Relaxed structures: amorphous SiO2/HfO2 with an oxide layer of 75% Ti and 25% U

Each slab has the added oxide between SiO2 below and HfO2 above. Learned potentials melted, quenched and relaxed it. DFT then relaxed only its middle, for up to 12 steps.

A slab (Hf24O114Si24Ti6U2), relaxed in r2SCAN:
170
Lattice="10.5 0 0 0 10.5 0 0 0 30" pbc="T T F"
O 8.546 9.016 5.449
O 9.991 1.163 5.646
O 8.214 6.169 5.679
O 1.482 3.083 6.075
O 9.409 3.753 6.092
Si 7.879 7.685 6.213
Si 9.007 10.452 6.201
O 6.736 4.058 6.275
O 7.59 0.715 6.418
Si 10.462 2.546 6.435
O 2.165 5.665 6.358
O 6.249 7.796 6.368
Si 8.198 4.75 6.522
O 4.088 3.887 6.695
O 3.49 7.952 6.662
Si 2.477 4.132 6.843
O 5.176 10.099 6.884
Si 4.969 8.501 7.106
Si 5.566 3.624 7.324
Si 2.273 7.023 7.256
O 0.841 7.789 7.306
Si 6.334 0.602 7.436
O 9.816 9.944 7.526
O 5.664 2.043 7.636
O 8.616 7.689 7.651
O 10.492 2.224 8.018
Si 10.016 8.405 8.027
O 8.33 4.993 8.139
O 2.137 4.033 8.428
O 5.89 4.426 8.722
O 4.992 8.235 8.695
O 6.987 0.029 8.801
O 2.608 6.528 8.781
Si 7.31 4.896 9.403
Si 0.051 1.341 9.461
O 10.138 7.906 9.534
Si 2.244 5.192 9.571
O 0.947 10.483 9.78
O 9.079 0.889 10.01
Si 4.39 8.918 10.025
O 4.601 0.03 10.145
O 6.991 6.375 10.14
O 2.811 8.72 10.139
Si 7.722 0.045 10.215
O 0.955 5.7 10.425
O 0.662 2.444 10.472
O 3.413 4.68 10.535
O 8.105 4.141 10.608
O 7.799 8.963 10.586
Si 0.087 7.041 10.821
Si 1.649 9.52 10.951
Si 6.856 7.702 11.077
O 5.285 8.185 11.154
O 6.791 0.78 11.348
O 4.59 2.384 11.296
Si 5.136 0.873 11.429
O 9.336 6.344 11.61
O 0.799 8.263 11.629
Si 3.71 3.669 11.745
Si 8.902 4.788 11.911
Si 0.778 2.805 12.035
O 2.267 10.375 12.15
O 10.249 4.003 12.307
O 2.299 3.208 12.383
O 7.115 7.733 12.704
O 4.82 0.161 12.844
O 4.563 4.531 12.791
O 0.397 1.596 13.045
O 7.936 4.627 13.199
O 8.629 9.945 13.564
U 6.735 9.473 13.803
O 8.475 2.091 13.915
Ti 2.984 10.402 13.925
Si 7.779 3.471 14.336
Si 5.028 4.484 14.323
O 6.131 3.207 14.47
U 10.014 0.833 14.702
O 5.765 5.83 14.731
O 3.75 8.999 14.736
O 1.268 10.297 14.784
O 6.402 0.441 15.019
O 3.476 1.242 15.052
O 3.882 3.912 15.3
O 6.845 8.272 15.375
O 8.29 3.809 15.796
Hf 5.089 1.832 15.937
O 9.228 0.086 16.117
O 3.82 6.557 16.219
Ti 5.753 6.972 16.215
O 1.106 7.887 16.189
Hf 3.028 8.305 16.533
O 9.461 5.854 16.934
O 0.02 2.624 17.06
Hf 3.434 4.692 17.173
O 1.601 5.38 17.16
Ti 9.334 4.057 17.313
O 5.014 8.468 17.306
O 5.157 3.256 17.399
O 6.288 5.834 17.446
Ti 0.457 6.728 17.39
O 5.381 0.746 17.594
O 7.894 3.587 18.524
O 2.363 8.147 18.517
O 2.616 3.384 18.554
O 7.447 7.885 18.692
Hf 6.154 9.468 18.712
O 10.21 0.314 18.802
O 2.094 0.492 18.837
O 7.412 0.606 18.885
Hf 0.859 2.246 18.898
Hf 6.208 2.335 18.913
O 3.99 5.68 18.874
O 10.331 7.709 18.969
O 10.295 4.268 19.077
Ti 6.108 5.886 19.293
Ti 0.799 9.394 19.369
O 4.606 9.569 19.919
O 5.648 4.249 19.981
O 4.655 2.048 20.136
Hf 3.393 7.468 20.191
Hf 8.673 7.769 20.233
Hf 8.812 0.54 20.341
Hf 8.807 3.871 20.343
Hf 3.551 4.004 20.283
O 5.358 7.176 20.256
Hf 3.366 0.561 20.357
O 10.014 2.209 20.474
O 7.843 5.823 20.544
O 10.017 9.345 20.749
O 7.48 2.304 20.799
O 2.191 2.372 20.813
O 2.437 5.774 20.837
O 2.152 9.237 20.811
O 7.451 9.354 20.789
O 3.419 0.552 22.453
O 8.671 0.554 22.462
O 3.418 4.056 22.455
O 8.668 4.058 22.462
O 3.42 7.555 22.453
O 8.671 7.553 22.461
O 0.891 0.559 22.653
O 6.143 0.561 22.653
O 0.89 4.059 22.65
O 6.142 4.061 22.653
O 0.892 7.558 22.652
O 6.144 7.561 22.655
Hf 2.005 2.31 22.938
Hf 7.257 2.31 22.945
Hf 2.006 5.809 22.938
Hf 7.258 5.81 22.947
Hf 2.007 9.309 22.939
Hf 7.259 9.31 22.946
Hf 4.67 0.558 24.038
Hf 9.923 0.559 24.045
Hf 4.671 4.059 24.039
Hf 9.923 4.059 24.044
Hf 4.671 7.559 24.04
Hf 9.923 7.558 24.044
O 3.376 2.307 24.409
O 8.627 2.31 24.418
O 3.378 5.81 24.41
O 8.628 5.811 24.42
O 3.377 9.307 24.411
O 8.629 9.306 24.419
O 0.569 2.31 24.466
O 5.817 2.309 24.466
O 0.571 5.808 24.465
O 5.817 5.809 24.467
O 0.569 9.31 24.465
O 5.817 9.311 24.466

A slab (Hf24O114Si24Ti6U2), relaxed in r2SCAN:
170
Lattice="10.5 0 0 0 10.5 0 0 0 30" pbc="T T F"
O 1.194 2.421 5.487
O 9.444 0.815 5.847
O 3.773 2.955 5.912
O 1.853 4.984 5.87
O 1.628 7.661 5.965
O 5.391 8.342 6.121
O 7.312 9.922 6.146
Si 2.246 3.444 6.205
O 3.962 6.274 6.191
O 5.031 0.62 6.261
Si 0.433 1.247 6.309
O 1.341 10.381 6.266
O 9.752 8.802 6.436
Si 2.404 6.354 6.56
O 6.418 5.698 6.692
Si 0.856 8.887 6.703
Si 5.823 9.786 6.735
Si 8.786 10.09 6.699
Si 4.861 2.137 6.819
O 6.269 3.005 6.831
Si 5.295 6.881 6.835
Si 6.443 4.4 7.684
O 0.125 1.775 7.812
O 2.088 3.343 7.804
O 2.34 6.485 8.189
O 1.108 8.76 8.301
O 8.699 10.322 8.314
O 4.353 1.982 8.371
O 5.27 7.155 8.437
O 5.719 9.681 8.363
O 5.158 4.375 8.68
O 7.704 4.504 8.715
Si 0.986 2.712 8.792
Si 1.553 7.498 9.203
Si 5.941 8.342 9.292
O 0.121 3.906 9.44
Si 4.995 2.983 9.551
O 7.528 8.316 9.592
Si 8.514 9.613 9.762
O 1.6 1.761 9.911
O 0.415 6.515 9.945
O 6.475 3.003 10.325
Si 7.293 4.472 10.318
O 2.589 8.049 10.302
O 3.526 0.046 10.431
Si 10.342 5.079 10.519
O 9.799 8.999 10.567
O 3.915 2.739 10.717
O 5.154 8.498 10.671
O 7.952 0.28 10.754
Si 2.884 1.475 10.818
O 8.743 4.931 10.918
Si 3.67 9.034 10.99
O 6.223 5.46 11.11
O 9.574 2.169 11.858
O 0.533 4.675 11.954
Si 8.597 0.903 12.111
Si 10.039 8.896 12.184
O 2.371 1.426 12.327
O 1.092 8.778 12.472
O 3.585 9.026 12.602
Si 6.019 5.884 12.686
O 9.532 10.287 12.818
O 6.816 7.269 12.94
Ti 10.409 3.309 13.001
O 9.331 7.681 12.967
O 7.465 1.236 13.201
O 4.536 6.248 13.268
Si 2.28 8.799 13.539
O 6.59 4.662 13.575
O 4.873 0.863 13.691
Si 8.041 7.538 13.946
O 9.15 3.74 14.144
Hf 2.943 1.291 14.159
O 1.371 2.883 14.22
O 2.391 7.361 14.253
O 2.2 10.039 14.586
Si 3.78 6.621 14.668
O 7.781 8.965 14.748
U 6.438 0.741 14.927
O 8.19 6.28 14.97
Ti 7.648 4.431 15.07
O 3.336 5.144 15.257
O 6.866 2.575 15.447
Ti 1.638 4.364 15.378
O 3.958 2.338 15.607
O 0.342 5.494 15.617
O 4.426 7.52 15.843
O 5.021 10.264 16.105
O 5.884 4.766 16.275
O 7.594 0.299 16.684
O 9.62 7.745 16.746
Ti 8.221 8.897 16.654
O 1.979 3.664 16.928
O 8.451 4.481 16.88
U 4.418 3.741 16.96
Ti 9.706 5.933 17.036
O 6.795 7.953 17.096
Ti 4.782 8.848 17.156
O 3.461 9.51 18.211
O 3.702 5.098 18.278
O 5.831 2.826 18.427
O 0.511 5.508 18.437
O 3.333 2.386 18.572
O 8.466 9.329 18.614
O 0.702 9.74 18.62
O 8.597 6.126 18.683
O 8.362 2.35 18.762
O 5.864 9.352 18.826
O 0.769 2.323 18.872
Hf 7.455 4.248 18.864
O 6.12 5.896 18.914
Hf 7.408 0.605 18.98
Hf 1.914 4.033 19.039
Hf 1.996 0.616 19.055
Hf 7.233 7.63 19.211
O 3.546 7.461 20.105
Hf 4.7 2.416 20.236
Hf 10.067 9.321 20.196
Hf 9.81 2.38 20.279
Hf 4.606 5.795 20.265
Hf 10.013 6.019 20.273
Hf 4.434 9.197 20.277
O 3.513 0.548 20.413
O 8.814 0.546 20.416
O 8.787 4.221 20.361
O 6.12 0.862 20.542
O 3.422 4.099 20.52
O 8.729 7.696 20.562
O 6.052 4.035 20.679
O 0.758 4.197 20.715
O 0.732 7.62 20.704
O 0.835 0.608 20.754
O 5.972 7.682 20.78
O 4.884 2.387 22.367
O 10.134 2.389 22.366
O 4.882 5.89 22.366
O 10.132 5.89 22.365
O 4.882 9.388 22.365
O 10.133 9.391 22.364
O 2.162 2.381 22.562
O 7.411 2.383 22.563
O 2.161 5.88 22.561
O 7.412 5.881 22.564
O 2.161 9.382 22.561
O 7.411 9.382 22.561
Hf 6.298 0.631 22.849
Hf 1.048 4.131 22.85
Hf 1.049 7.632 22.848
Hf 6.298 7.632 22.85
Hf 1.048 0.632 22.851
Hf 6.298 4.133 22.851
Hf 8.885 5.882 23.95
Hf 3.634 9.38 23.95
Hf 3.634 2.381 23.952
Hf 8.885 2.382 23.951
Hf 3.633 5.881 23.951
Hf 8.884 9.381 23.95
O 4.93 0.633 24.322
O 10.18 0.636 24.323
O 4.929 4.136 24.323
O 10.18 4.137 24.32
O 4.929 7.636 24.323
O 10.18 7.637 24.321
O 2.489 0.63 24.376
O 7.739 0.631 24.374
O 2.488 4.13 24.376
O 7.739 4.131 24.378
O 2.489 7.63 24.374
O 7.74 7.631 24.375

A slab (Hf24O114Si24Ti6U2), relaxed in r2SCAN:
170
Lattice="10.5 0 0 0 10.5 0 0 0 29" pbc="T T F"
O 4.05 3.231 5.137
O 6.595 4.036 5.209
O 1.349 4.02 5.389
O 7.47 6.649 5.4
O 6.12 1.372 5.546
O 3.249 5.728 5.62
O 5.039 7.69 5.555
Si 5.555 2.891 5.721
O 9.084 4.483 5.808
O 6.96 9.418 5.756
Si 2.902 4.169 5.869
Si 7.578 5.099 5.974
Si 6.583 7.89 6.036
O 8.576 0.774 6.228
Si 0.034 3.964 6.374
Si 3.808 7.034 6.384
Si 7.029 0.372 6.482
O 2.605 8.134 6.493
O 0.534 10.145 6.726
O 0.008 2.388 6.761
Si 9.966 0.881 7.038
O 5.448 2.96 7.328
Si 1.488 8.949 7.379
O 2.979 3.756 7.461
O 6.995 5.216 7.509
O 0.316 5.029 7.565
O 6.71 7.757 7.66
O 4.504 6.445 7.758
O 0.514 7.755 7.935
O 6.599 0.377 8.107
Si 6.077 6.374 8.227
Si 4.164 3.02 8.285
O 2.411 9.719 8.465
O 9.461 0.794 8.568
Si 0.559 6.25 8.576
O 3.743 1.508 8.693
Si 2.638 0.561 9.384
O 1.959 6.18 9.404
O 9.85 3.264 9.577
O 4.527 3.831 9.591
Si 6.772 10.292 9.601
O 1.252 1.355 9.684
O 9.95 5.92 9.749
Si 10.167 1.679 9.76
O 5.985 6.049 9.806
O 5.452 9.447 9.932
O 7.975 9.317 10.188
O 6.93 1.138 10.51
O 3.416 8.045 10.516
Si 9.795 4.543 10.605
Si 5.033 4.965 10.59
O 3.336 0.149 10.775
Si 2.623 6.68 10.803
Si 4.237 9.334 10.977
O 9.513 1.291 11.195
O 3.724 5.601 11.267
O 8.385 4.637 11.388
Si 7.977 1.213 11.741
O 0.439 4.234 11.729
O 5.843 4.229 11.745
Si 8.172 8.934 11.775
O 1.608 6.946 12.036
O 9.649 8.473 12.132
O 1.586 9.735 12.233
O 7.032 7.91 12.311
Si 7.283 4.03 12.394
O 4.755 9.222 12.512
O 7.896 10.352 12.638
O 7.563 2.451 12.65
Si 5.795 8.257 13.314
U 0.936 8.509 13.298
Ti 0.571 3.513 13.414
O 1.225 1.796 13.633
O 5.015 6.857 13.655
O 7.216 4.689 13.862
O 9.521 3.521 14.174
O 10.492 7.456 14.545
O 1.498 4.609 14.633
O 6.344 8.896 14.697
Si 4.109 6.508 14.946
O 2.596 7.16 14.908
O 5.804 1.051 14.991
O 2.345 9.806 15.015
Ti 1.685 1.058 15.19
Ti 7.32 0.283 15.443
O 3.364 2.128 15.446
O 4.008 4.963 15.358
U 7.981 4.078 15.685
Ti 0.828 6.04 15.669
O 0.071 0.204 15.822
O 8.461 1.698 15.82
O 9.743 5.383 15.966
O 8.387 9.207 15.961
Ti 2.758 3.779 16.09
O 7.15 5.889 16.11
O 4.693 7.514 16.145
O 1.127 2.562 16.398
O 6.335 3.259 16.447
Hf 6.936 7.771 16.479
Hf 3.042 8.67 16.576
Hf 4.998 1.685 16.745
O 1.109 7.869 16.961
O 6.575 0.239 17.221
O 1.763 5.385 17.185
Hf 9.984 9.167 17.194
Hf 10.048 1.738 17.289
O 3.726 10.439 17.362
O 3.744 3.378 17.604
O 8.905 3.494 17.609
O 8.764 7.516 17.694
O 0.961 0.184 18.06
O 6.296 7.68 18.316
O 9.011 0.126 18.398
O 3.263 7.672 18.481
Hf 1.357 6.677 18.76
O 5.24 1.62 18.913
Hf 6.962 0.35 19.235
O 10.246 5.643 19.314
O 10.439 8.428 19.315
Hf 3.676 0.33 19.434
O 10.375 2.208 19.38
Hf 3.809 3.976 19.539
Ti 8.7 7.332 19.517
Hf 9.161 3.884 19.551
O 5.081 5.441 19.616
Hf 4.9 7.426 19.605
Hf 0.256 0.051 19.846
O 5.223 9.58 19.781
O 2.771 2.108 20.041
O 7.718 2.116 20.008
O 2.441 5.411 19.952
O 7.889 5.675 20.004
O 7.842 9.005 20.044
O 2.168 9.57 20.081
O 3.842 0.382 21.648
O 9.091 0.383 21.641
O 3.84 3.878 21.649
O 9.089 3.879 21.644
O 3.837 7.376 21.642
O 9.087 7.378 21.637
O 1.312 0.381 21.842
O 6.559 0.377 21.839
O 1.309 3.879 21.843
O 6.559 3.877 21.841
O 1.306 7.379 21.832
O 6.557 7.378 21.831
Hf 2.426 2.131 22.133
Hf 7.675 2.128 22.126
Hf 2.423 5.631 22.126
Hf 7.673 5.628 22.12
Hf 2.423 9.128 22.124
Hf 7.673 9.128 22.118
Hf 5.088 0.375 23.233
Hf 10.337 0.378 23.229
Hf 5.087 3.877 23.234
Hf 10.334 3.879 23.232
Hf 5.086 7.376 23.227
Hf 10.334 7.378 23.224
O 3.789 2.131 23.612
O 9.038 2.131 23.604
O 3.788 5.631 23.604
O 6.231 5.629 23.648
O 9.036 5.634 23.599
O 0.981 9.126 23.649
O 3.789 9.127 23.599
O 6.233 9.124 23.649
O 9.038 9.129 23.594
O 0.98 2.129 23.656
O 6.232 2.125 23.652
O 0.979 5.631 23.65

A slab (Hf24O114Si24Ti6U2), relaxed in r2SCAN:
170
Lattice="10.5 0 0 0 10.5 0 0 0 29" pbc="T T F"
O 5.556 5.339 5.165
O 2.915 6.08 5.192
O 3.831 10.454 5.204
O 4.749 7.971 5.285
O 6.627 9.704 5.308
O 1.243 9.675 5.439
O 7.293 3.114 5.717
Si 4.431 6.442 5.67
O 9.223 9.119 5.707
Si 5.069 9.499 5.744
O 1.045 4.351 5.826
O 0.517 7.113 5.824
Si 2.395 0.167 6.002
O 1.891 1.73 6.057
O 9.864 2.401 6.128
Si 1.555 5.878 6.081
Si 6.113 4.17 6.163
Si 0.204 8.68 6.215
Si 7.862 9.688 6.385
Si 0.844 2.901 6.562
O 4.822 3.277 6.636
Si 8.362 2.306 6.694
O 8.015 0.734 6.873
O 4.457 6.346 7.284
O 5.171 9.845 7.343
O 6.718 4.893 7.502
O 2.683 10.059 7.489
O 7.599 8.615 7.6
O 1.917 5.953 7.662
O 0.293 8.938 7.822
Si 4.509 2.993 8.215
O 8.348 3.036 8.165
O 0.941 3.118 8.175
Si 3.371 5.82 8.347
Si 4.021 10.445 8.325
O 3.85 1.557 8.414
Si 7.117 3.914 8.746
O 3.652 4.265 8.765
O 5.886 2.918 9.048
Si 7.601 8.508 9.221
Si 0.185 8.772 9.439
O 3.611 6.832 9.568
O 7.057 7.051 9.643
Si 0.867 3.255 9.784
O 9.095 8.766 9.788
O 4.033 9.909 9.817
O 0.822 7.396 10.03
O 6.58 9.496 9.993
O 7.456 4.618 10.152
O 1.305 4.771 10.189
O 0.915 10.027 10.153
O 1.772 2.056 10.415
O 9.87 2.993 10.364
Si 6.895 5.974 10.825
Si 5.216 9.601 10.864
Si 1.172 6.155 11.024
Si 4.05 6.82 11.122
Si 1.297 0.708 11.205
O 7.908 1.39 11.35
O 5.331 5.813 11.287
Si 9.307 2.179 11.64
O 4.673 8.253 11.609
O 2.614 6.421 11.814
O 5.501 0.304 11.901
O 10.441 1.08 12.047
O 10.471 5.998 12.087
O 7.808 6.348 12.101
O 2.446 0.254 12.25
Si 6.912 0.825 12.512
O 8.981 3.204 12.854
O 1.353 3.715 12.953
Si 9.186 6.416 12.954
O 7.607 10.056 13.258
O 9.469 7.925 13.475
O 6.71 2.012 13.608
O 3.902 3.046 13.759
Ti 2.715 0.048 14.049
Ti 7.639 3.501 14.056
O 6.26 4.732 14.156
O 8.907 5.426 14.246
U 2.407 3.871 14.408
O 3.844 5.995 14.36
O 1.671 9.117 14.443
Ti 8.682 9.284 14.488
O 4.386 10.276 14.701
O 1.888 1.444 14.949
O 0.879 5.865 15.046
O 9.522 0.248 15.172
Ti 0.942 7.736 15.402
U 5.324 5.942 15.474
O 7.291 8.737 15.606
O 8.22 3.365 15.81
O 0.414 3.469 15.767
Ti 9.935 4.995 15.793
O 9.745 8.081 16.031
Hf 0.212 1.46 16.106
O 3.407 4.209 16.243
O 4.762 7.776 16.245
Hf 5.594 9.828 16.208
O 7.029 6.124 16.378
O 6.549 1.099 16.569
O 1.988 7.678 16.778
Ti 7.606 2.352 17.315
Hf 8.141 7.693 17.309
O 9.813 5.752 17.505
O 4.086 9.735 17.548
O 1.135 0.699 17.671
O 9.423 2.054 17.755
O 4.676 5.81 17.863
O 6.642 9.044 18.046
Hf 3.53 7.7 18.059
Hf 3.248 4.251 18.223
O 3.89 2.259 18.25
O 6.616 3.534 18.31
O 9.117 9.127 18.471
Hf 2.986 0.441 18.691
O 1.417 3.585 18.717
O 2.244 6 18.822
O 7.522 6.785 19.064
O 2.276 8.935 19.107
O 7.128 1.129 19.15
Hf 0.329 5.605 19.316
Hf 0.179 2.164 19.435
Hf 5.501 2.264 19.529
Hf 5.867 5.902 19.518
Hf 0.411 9.372 19.558
Hf 7.573 9.802 19.58
O 4.642 7.408 19.903
O 4.519 0.554 20.049
O 9.783 3.977 20.031
O 4.589 4.13 19.967
O 10.273 7.452 19.988
O 9.502 0.426 20.07
O 1.547 0.704 20.064
O 0.539 2.279 21.642
O 5.789 2.279 21.64
O 0.54 5.779 21.645
O 5.79 5.78 21.642
O 0.543 9.274 21.647
O 5.791 9.276 21.643
O 3.263 2.287 21.836
O 8.512 2.278 21.835
O 3.261 5.789 21.838
O 8.513 5.782 21.838
O 3.263 9.284 21.838
O 8.514 9.278 21.838
Hf 4.378 0.535 22.124
Hf 9.628 0.529 22.125
Hf 4.378 4.037 22.124
Hf 9.628 4.03 22.125
Hf 4.38 7.536 22.127
Hf 9.632 7.53 22.13
Hf 1.792 2.285 23.226
Hf 7.04 2.278 23.225
Hf 1.792 5.785 23.23
Hf 7.043 5.779 23.227
Hf 1.795 9.283 23.231
Hf 7.044 9.278 23.227
O 0.497 0.535 23.6
O 2.938 0.536 23.649
O 5.745 0.533 23.599
O 8.188 0.529 23.649
O 0.496 4.035 23.6
O 5.746 4.033 23.599
O 8.188 4.027 23.648
O 0.501 7.53 23.606
O 5.751 7.53 23.601
O 2.939 4.037 23.651
O 2.944 7.537 23.657
O 8.193 7.53 23.655

A slab (Hf24O114Si24Ti6U2), relaxed in r2SCAN:
170
Lattice="10.5 0 0 0 10.5 0 0 0 29" pbc="T T F"
O 7.792 6.409 5.128
O 9.318 0.576 5.242
O 5.131 6.697 5.236
O 4.4 3.028 5.319
O 6.5 4.325 5.281
O 0.735 9.336 5.266
O 9.634 3.344 5.412
O 1.735 3.892 5.503
O 2.828 7.731 5.525
O 7.236 1.981 5.567
O 10.344 5.91 5.619
Si 6.416 5.857 5.703
Si 8.843 1.992 5.902
Si 5.953 2.95 5.883
O 9.013 8.357 5.882
Si 0.259 4.372 6.023
Si 9.833 9.723 5.978
Si 9.035 6.769 6.084
Si 2.049 9.017 6.123
Si 3.193 3.701 6.232
O 2.794 10.474 6.231
Si 3.943 6.858 6.339
O 3.531 5.275 6.713
O 6.294 5.914 7.332
O 3.059 2.506 7.354
O 9.304 1.963 7.471
O 5.747 2.725 7.472
Si 2.815 0.906 7.583
O 4.352 7.884 7.575
O 1.593 8.544 7.606
O 9.842 10.011 7.578
O 0.318 4.396 7.65
O 8.743 6.346 7.656
Si 10.226 0.905 8.305
O 1.346 0.961 8.274
Si 7.461 5.685 8.434
O 3.918 0.04 8.469
O 7.516 4.09 8.751
Si 4.299 8.969 8.811
Si 6.338 3.001 8.927
Si 0.637 4.95 9.148
O 1.481 6.34 9.054
Si 1.637 7.956 9.102
O 5.765 9.031 9.5
O 3.082 8.38 9.741
O 9.803 1.053 9.827
O 6.902 1.758 9.786
O 5.049 3.545 9.759
O 1.482 3.725 9.811
O 6.903 6.364 9.784
O 0.41 8.656 9.865
O 9.943 5.27 10.287
O 8.321 8.826 10.564
Si 6.715 9.032 10.827
Si 9.869 8.733 11.094
Si 6.405 6.293 11.334
Si 9.937 1.143 11.429
Si 6.98 1.442 11.387
Si 1.546 3.479 11.421
Ti 4.711 3.657 11.491
O 6.501 10.425 11.61
O 5.083 5.419 11.702
O 0.543 2.262 11.843
O 6.188 7.827 11.775
O 8.481 1.64 11.939
O 3.049 3.108 11.872
Si 10.329 5.743 11.858
O 10.155 7.355 11.917
O 10.206 10.107 11.926
O 1.261 4.97 12.04
O 7.614 5.597 12.109
O 5.94 2.434 12.195
O 9.703 5.231 13.306
Si 8.089 5.047 13.564
O 7.624 3.57 13.826
O 4.587 1.751 14.628
Ti 6.167 2.576 14.572
O 0.671 7.75 14.705
O 7.674 6.021 14.776
O 4.524 9.614 15.299
O 1.982 0.176 15.363
O 7.155 1.345 15.362
O 1.921 5.278 15.385
O 4.529 6.319 15.422
O 5.53 4.092 15.529
O 9.727 10.044 15.499
U 0.208 6.166 15.792
Ti 0.88 9.377 15.765
Ti 3.658 4.591 15.945
Ti 6.429 5.874 16.123
Ti 4.327 8.077 16.104
Hf 3.694 0.835 16.17
O 2.928 2.942 16.255
O 2.47 8.12 16.435
O 9.801 4.509 16.477
Hf 8.454 0.569 16.596
O 9.415 7.394 16.59
O 6.202 7.72 16.604
O 10.035 1.436 17.538
O 7.201 5.171 17.567
O 3.781 4.827 17.725
O 0.697 9.357 17.773
O 1.966 1.145 17.882
O 4.194 9.69 17.914
O 4.37 1.778 18.034
O 7.708 2.051 18.032
O 7.77 9.825 17.978
Hf 9.322 3.327 18.102
O 0.839 6.701 18.123
O 4.267 7.279 18.232
Hf 2.782 3.119 18.403
Hf 9.575 8.167 18.539
Hf 2.471 8.3 18.492
O 0.801 3.621 18.571
Hf 6.052 8.426 18.565
O 7.77 7.394 18.753
U 0.727 0.676 19.318
O 9.234 4.705 19.575
Hf 4.31 0.581 19.652
Hf 7.606 0.821 19.684
Hf 7.414 5.631 19.687
Hf 4.22 5.769 19.701
O 9.657 9.928 19.744
O 5.785 4.593 19.818
Hf 0.759 5.489 19.775
O 2.374 9.856 19.815
O 6.014 9.915 19.872
O 2.619 4.555 19.954
O 2.614 1.917 20.144
O 9.436 1.98 20.075
O 2.439 7.088 20.138
O 5.971 1.834 20.215
O 5.855 7.144 20.186
O 9.856 7.148 20.19
O 0.747 0.729 21.818
O 4.244 0.73 21.818
O 7.745 0.73 21.819
O 0.746 5.98 21.81
O 4.247 5.981 21.81
O 7.748 5.981 21.811
O 0.747 3.256 22.008
O 4.243 3.255 22.005
O 7.745 3.257 22.007
O 0.746 8.507 22.007
O 4.251 8.509 22.006
O 7.75 8.51 22.004
Hf 2.495 2.138 22.3
Hf 5.994 2.141 22.297
Hf 9.495 2.141 22.299
Hf 2.499 7.393 22.29
Hf 5.999 7.393 22.291
Hf 9.497 7.392 22.293
Hf 0.748 4.728 23.395
Hf 4.245 4.729 23.393
Hf 7.746 4.729 23.395
Hf 0.747 9.976 23.401
Hf 4.249 9.976 23.4
Hf 7.748 9.976 23.401
O 2.494 0.769 23.776
O 5.992 0.773 23.773
O 9.498 0.771 23.773
O 2.497 3.579 23.825
O 5.994 3.583 23.819
O 9.495 3.581 23.822
O 2.495 6.021 23.763
O 5.997 6.024 23.765
O 9.499 6.022 23.767
O 2.499 8.827 23.82
O 6.001 8.829 23.822
O 9.495 8.828 23.825
